Relaxed structures from a DFT study of H2O2 adsorbed on bare AlN(10-10)

They can include metastable forms and reference structures, such as a clean host or a free molecule. Learned potentials proposed many of the starting structures, and made any amorphous part.

A slab (Al48H2N48O2), relaxed in r2SCAN+rVV10 with the first 48 atoms held:
100
Lattice="10.556 0 0 -4.6852 8.7729 0 0 0 26" pbc="T T F"
N 8.3 0.931 5.001
N 0.482 2.393 5
N 3.22 3.856 5
N 5.958 5.318 5
N -1.861 6.78 5
N 0.877 8.242 5
Al 1.306 0.851 5.201
Al 4.044 2.313 5.201
Al 6.782 3.775 5.202
Al -1.037 5.237 5.201
Al 1.701 6.699 5.201
Al 4.439 8.161 5.201
Al 6.656 0.716 5.763
N 3.024 0.928 5.84
Al -1.162 2.178 5.763
N 5.762 2.39 5.841
Al 1.576 3.64 5.763
N -2.057 3.853 5.841
Al 4.313 5.102 5.763
N 0.681 5.315 5.84
Al -3.505 6.564 5.763
N 3.419 6.777 5.84
Al -0.767 8.026 5.763
N -4.399 8.239 5.84
N 6.92 0.221 7.64
N -0.898 1.683 7.64
N 1.84 3.146 7.64
N 4.577 4.608 7.64
N -3.241 6.07 7.64
N -0.503 7.532 7.64
Al -0.009 0.019 7.68
Al 2.728 1.482 7.68
Al 5.466 2.944 7.681
Al -2.352 4.406 7.681
Al 0.386 5.868 7.68
Al 3.123 7.33 7.68
Al 5.277 0.003 8.512
N 1.644 0.218 8.535
Al 8.015 1.465 8.512
N 4.381 1.681 8.535
Al 0.197 2.927 8.512
N 7.119 3.143 8.536
Al 2.934 4.389 8.512
N -0.699 4.605 8.535
Al 5.673 5.851 8.512
N 2.038 6.067 8.535
Al -2.146 7.314 8.512
N 4.777 7.529 8.535
N 8.293 0.952 10.308
Al 4.097 2.19 10.342
N 0.455 2.402 10.338
Al 6.848 3.656 10.342
N 3.196 3.868 10.319
N 5.956 5.34 10.321
Al 1.761 6.588 10.342
N -1.856 6.811 10.334
Al 4.494 8.058 10.333
N 0.871 8.26 10.309
Al 1.367 0.734 10.351
Al -0.969 5.123 10.35
Al 6.637 0.761 11.173
N 3.006 0.947 11.226
Al 9.349 2.199 11.218
N 5.738 2.422 11.188
Al 1.542 3.67 11.183
N -2.066 3.878 11.215
Al 4.295 5.123 11.15
N 0.673 5.347 11.228
Al -3.507 6.6 11.168
N 3.427 6.793 11.212
Al -0.753 8.072 11.214
N 6.128 8.254 11.242
N 6.945 0.213 12.92
N 1.836 3.111 13.021
N 4.573 4.578 12.98
N -3.204 6.062 13.005
Al 3.078 7.314 13.022
Al 0.037 0.032 13.071
Al 2.762 1.443 13.105
N 9.629 1.646 13.079
Al 5.48 2.891 13.051
Al 8.225 4.352 13.084
Al 0.406 5.85 13.114
N -0.445 7.545 13.071
Al 2.865 4.492 13.639
Al 5.674 5.845 13.632
Al 0.116 3.038 13.671
Al -2.17 7.437 13.662
Al 5.324 0.138 13.812
N 7.09 3.162 13.836
N 1.654 0.19 13.877
Al 7.896 1.538 13.883
N 4.392 1.675 13.857
N -0.691 4.593 13.857
N 2.072 6.05 13.858
N 4.81 7.45 13.885
H 4.574 7.735 14.839
O 7.746 0.669 15.502
O 6.279 0.426 15.57
H 5.934 1.297 15.837

A slab (Al48H2N48O2), relaxed in r2SCAN+rVV10 with the first 48 atoms held:
100
Lattice="10.556 0 0 -4.6852 8.7729 0 0 0 26" pbc="T T F"
N 8.3 0.931 5.001
N 0.482 2.393 5
N 3.22 3.856 5
N 5.958 5.318 5
N -1.861 6.78 5
N 0.877 8.242 5
Al 1.306 0.851 5.201
Al 4.044 2.313 5.201
Al 6.782 3.775 5.202
Al -1.037 5.237 5.201
Al 1.701 6.699 5.201
Al 4.439 8.161 5.201
Al 6.656 0.716 5.763
N 3.024 0.928 5.84
Al -1.162 2.178 5.763
N 5.762 2.39 5.841
Al 1.576 3.64 5.763
N -2.057 3.853 5.841
Al 4.313 5.102 5.763
N 0.681 5.315 5.84
Al -3.505 6.564 5.763
N 3.419 6.777 5.84
Al -0.767 8.026 5.763
N -4.399 8.239 5.84
N 6.92 0.221 7.64
N -0.898 1.683 7.64
N 1.84 3.146 7.64
N 4.577 4.608 7.64
N -3.241 6.07 7.64
N -0.503 7.532 7.64
Al -0.009 0.019 7.68
Al 2.728 1.482 7.68
Al 5.466 2.944 7.681
Al -2.352 4.406 7.681
Al 0.386 5.868 7.68
Al 3.123 7.33 7.68
Al 5.277 0.003 8.512
N 1.644 0.218 8.535
Al 8.015 1.465 8.512
N 4.381 1.681 8.535
Al 0.197 2.927 8.512
N 7.119 3.143 8.536
Al 2.934 4.389 8.512
N -0.699 4.605 8.535
Al 5.673 5.851 8.512
N 2.038 6.067 8.535
Al -2.146 7.314 8.512
N 4.777 7.529 8.535
Al 1.368 0.737 10.345
N 8.293 0.951 10.322
Al 4.103 2.203 10.34
N 0.479 2.417 10.326
Al 6.84 3.66 10.348
N 3.21 3.874 10.318
Al -0.974 5.118 10.346
N 5.942 5.334 10.324
Al 1.764 6.581 10.345
N -1.873 6.796 10.322
Al 4.502 8.043 10.345
N 0.867 8.26 10.321
Al 6.641 0.748 11.17
N 3.019 0.952 11.218
Al -1.176 2.215 11.175
N 5.744 2.407 11.223
Al 1.568 3.684 11.194
N 8.485 3.875 11.22
Al 4.284 5.134 11.19
N 0.666 5.342 11.216
Al 7.028 6.596 11.175
N 3.404 6.805 11.214
Al -0.785 8.056 11.17
N -4.41 8.264 11.216
N 6.929 0.206 13.011
N -0.882 1.662 13.015
N 1.865 3.135 13.018
N 4.577 4.584 13.007
N 7.324 6.043 13.016
N -0.494 7.513 13.011
Al 2.725 1.452 13.068
Al 5.488 2.93 13.08
Al -2.331 4.372 13.098
Al 0.415 5.834 13.091
Al 3.136 7.29 13.089
Al 5.877 8.757 13.094
Al 5.222 0.105 13.647
Al 7.957 1.585 13.649
Al 5.6 5.961 13.649
Al -2.213 7.427 13.647
Al 0.148 3.045 13.651
Al 2.886 4.495 13.797
N 1.657 0.2 13.851
N 4.386 1.663 13.894
N 7.126 3.123 13.86
N -0.684 4.586 13.858
N 2.041 6.067 13.862
N 4.783 7.51 13.853
H 3.839 2.208 15.189
O 3.271 4.053 15.614
O 3.312 2.64 16.032
H 2.638 4.435 16.239

A slab (Al48H2N48O2), relaxed in r2SCAN+rVV10 with the first 48 atoms held:
100
Lattice="10.556 0 0 -4.6852 8.7729 0 0 0 26" pbc="T T F"
N 8.3 0.931 5.001
N 0.482 2.393 5
N 3.22 3.856 5
N 5.958 5.318 5
N -1.861 6.78 5
N 0.877 8.242 5
Al 1.306 0.851 5.201
Al 4.044 2.313 5.201
Al 6.782 3.775 5.202
Al -1.037 5.237 5.201
Al 1.701 6.699 5.201
Al 4.439 8.161 5.201
Al 6.656 0.716 5.763
N 3.024 0.928 5.84
Al -1.162 2.178 5.763
N 5.762 2.39 5.841
Al 1.576 3.64 5.763
N -2.057 3.853 5.841
Al 4.313 5.102 5.763
N 0.681 5.315 5.84
Al -3.505 6.564 5.763
N 3.419 6.777 5.84
Al -0.767 8.026 5.763
N -4.399 8.239 5.84
N 6.92 0.221 7.64
N -0.898 1.683 7.64
N 1.84 3.146 7.64
N 4.577 4.608 7.64
N -3.241 6.07 7.64
N -0.503 7.532 7.64
Al -0.009 0.019 7.68
Al 2.728 1.482 7.68
Al 5.466 2.944 7.681
Al -2.352 4.406 7.681
Al 0.386 5.868 7.68
Al 3.123 7.33 7.68
Al 5.277 0.003 8.512
N 1.644 0.218 8.535
Al 8.015 1.465 8.512
N 4.381 1.681 8.535
Al 0.197 2.927 8.512
N 7.119 3.143 8.536
Al 2.934 4.389 8.512
N -0.699 4.605 8.535
Al 5.673 5.851 8.512
N 2.038 6.067 8.535
Al -2.146 7.314 8.512
N 4.777 7.529 8.535
N 8.299 0.954 10.321
Al 4.103 2.202 10.342
N 0.488 2.425 10.335
Al 6.836 3.672 10.334
N 3.214 3.874 10.31
N 5.951 5.339 10.309
Al 1.754 6.576 10.342
N -1.888 6.789 10.338
Al 4.506 8.043 10.341
N 0.853 8.254 10.319
Al 1.374 0.736 10.35
Al -0.976 5.121 10.351
Al 6.638 0.737 11.15
N 3.015 0.961 11.228
Al -1.164 2.214 11.168
N 5.77 2.407 11.212
Al 1.59 3.686 11.215
N 8.471 3.868 11.242
Al 4.294 5.148 11.174
N 0.663 5.334 11.226
Al 7.006 6.585 11.218
N 3.396 6.809 11.188
Al -0.8 8.056 11.183
N -4.409 8.264 11.215
N 4.602 4.6 12.921
N 6.916 0.193 12.98
N -0.861 1.676 13.005
Al 5.42 2.928 13.022
N -0.507 7.498 13.021
Al 2.749 1.464 13.115
N 1.898 3.159 13.072
Al -2.305 4.419 13.071
Al 0.419 5.83 13.105
N 7.286 6.033 13.08
Al 3.137 7.279 13.05
Al 5.882 8.739 13.084
Al 5.208 0.106 13.639
Al 8.018 1.46 13.632
Al 0.173 3.052 13.663
Al -2.227 7.425 13.671
Al 2.981 4.527 13.815
N 4.747 7.548 13.836
N 1.651 0.207 13.858
N 4.415 1.664 13.859
N 7.153 3.065 13.885
N -0.689 4.578 13.877
Al 5.555 5.925 13.884
N 2.049 6.063 13.856
H 6.919 3.351 14.838
O 5.398 5.06 15.506
O 3.93 4.829 15.572
H 3.59 5.709 15.819

A slab (Al48H2N48O2), relaxed in r2SCAN+rVV10 with the first 48 atoms held:
100
Lattice="10.556 0 0 -4.6852 8.7729 0 0 0 26" pbc="T T F"
N 8.3 0.931 5.001
N 0.482 2.393 5
N 3.22 3.856 5
N 5.958 5.318 5
N -1.861 6.78 5
N 0.877 8.242 5
Al 1.306 0.851 5.201
Al 4.044 2.313 5.201
Al 6.782 3.775 5.202
Al -1.037 5.237 5.201
Al 1.701 6.699 5.201
Al 4.439 8.161 5.201
Al 6.656 0.716 5.763
N 3.024 0.928 5.84
Al -1.162 2.178 5.763
N 5.762 2.39 5.841
Al 1.576 3.64 5.763
N -2.057 3.853 5.841
Al 4.313 5.102 5.763
N 0.681 5.315 5.84
Al -3.505 6.564 5.763
N 3.419 6.777 5.84
Al -0.767 8.026 5.763
N -4.399 8.239 5.84
N 6.92 0.221 7.64
N -0.898 1.683 7.64
N 1.84 3.146 7.64
N 4.577 4.608 7.64
N -3.241 6.07 7.64
N -0.503 7.532 7.64
Al -0.009 0.019 7.68
Al 2.728 1.482 7.68
Al 5.466 2.944 7.681
Al -2.352 4.406 7.681
Al 0.386 5.868 7.68
Al 3.123 7.33 7.68
Al 5.277 0.003 8.512
N 1.644 0.218 8.535
Al 8.015 1.465 8.512
N 4.381 1.681 8.535
Al 0.197 2.927 8.512
N 7.119 3.143 8.536
Al 2.934 4.389 8.512
N -0.699 4.605 8.535
Al 5.673 5.851 8.512
N 2.038 6.067 8.535
Al -2.146 7.314 8.512
N 4.777 7.529 8.535
Al 1.379 0.738 10.34
N 8.274 0.945 10.321
N 0.485 2.423 10.321
Al 6.841 3.674 10.336
N 3.234 3.888 10.341
Al -0.986 5.132 10.336
N 5.948 5.334 10.301
N -1.869 6.797 10.301
Al 4.492 8.038 10.34
N 0.842 8.249 10.341
Al 4.114 2.199 10.351
Al 1.757 6.578 10.351
Al -1.171 2.195 11.148
Al 6.622 0.733 11.177
N 3.022 0.955 11.217
N 5.772 2.425 11.245
Al 1.581 3.678 11.177
N -2.059 3.858 11.232
Al 4.338 5.155 11.235
N 0.647 5.325 11.244
Al -3.536 6.623 11.159
N 3.398 6.793 11.217
Al -0.825 8.035 11.235
N -4.424 8.285 11.171
N -3.245 6.079 12.873
N 6.901 0.175 13.012
N -0.886 1.661 12.972
N 1.889 3.136 13.013
Al -2.379 4.459 13.006
Al -4.659 8.726 13.044
Al 2.755 1.417 13.092
Al 5.439 2.916 13.078
N 4.651 4.62 13.096
Al 0.425 5.876 13.078
Al 3.163 7.273 13.091
N -0.554 7.478 13.096
Al 5.182 0.084 13.679
Al 8.014 1.442 13.654
Al 0.218 2.915 13.654
Al 2.921 4.514 13.679
N 1.626 0.232 13.832
N 4.776 7.551 13.832
N 4.404 1.657 13.867
N 7.184 3.069 13.895
N -0.672 4.511 13.896
N 2.047 6.035 13.866
Al 5.746 6.009 13.95
Al -2.317 7.34 13.95
H 7.034 3.476 14.827
H -0.928 4.864 14.827
O 6.715 5.594 15.419
O -2.511 6.305 15.419
